Relaxed crystal structures

YGaO3 (R3c), relaxed in r2SCAN:
{"group": "R3c", "cell": {"a": 5.403, "c": 13.283}, "sites": [["Y", "6a", 0, 0, 0.27], ["Ga", "6a", 0, 0, 0.002], ["O", "18b", 0.0794, 0.345, 0.0742]]}

GaPO3 (P21), relaxed in r2SCAN:
{"group": "P2_1", "cell": {"a": 5.825, "b": 4.389, "c": 5.723, "beta": 96.78}, "sites": [["Ga", "2a", 0.4787, 0.352, 0.5829], ["P", "2a", 0.1533, 0.0822, -0.0468], ["O", "2a", 0.047, 0.3346, 1.1131], ["O", "2a", 0.1951, 1.2308, 0.7277], ["O", "2a", 0.3459, -0.0724, 0.1009]]}

GaAsO3 (P63mc), relaxed in r2SCAN:
{"group": "P6_3mc", "cell": {"a": 5.337, "c": 5.322}, "sites": [["Ga", "2a", 0, 0, 0], ["As", "2b", "1/3", "2/3", 0.0912], ["O", "6c", 0.1603, 0.8397, 0.2433]]}

BiGaO3 (P63), relaxed in r2SCAN:
{"group": "P6_3", "cell": {"a": 5.644, "c": 5.164}, "sites": [["Bi", "2b", "1/3", "2/3", 0.04], ["Ga", "2a", 0, 0, 0.0603], ["O", "6c", 0.2124, 0.3025, 0.8164]]}
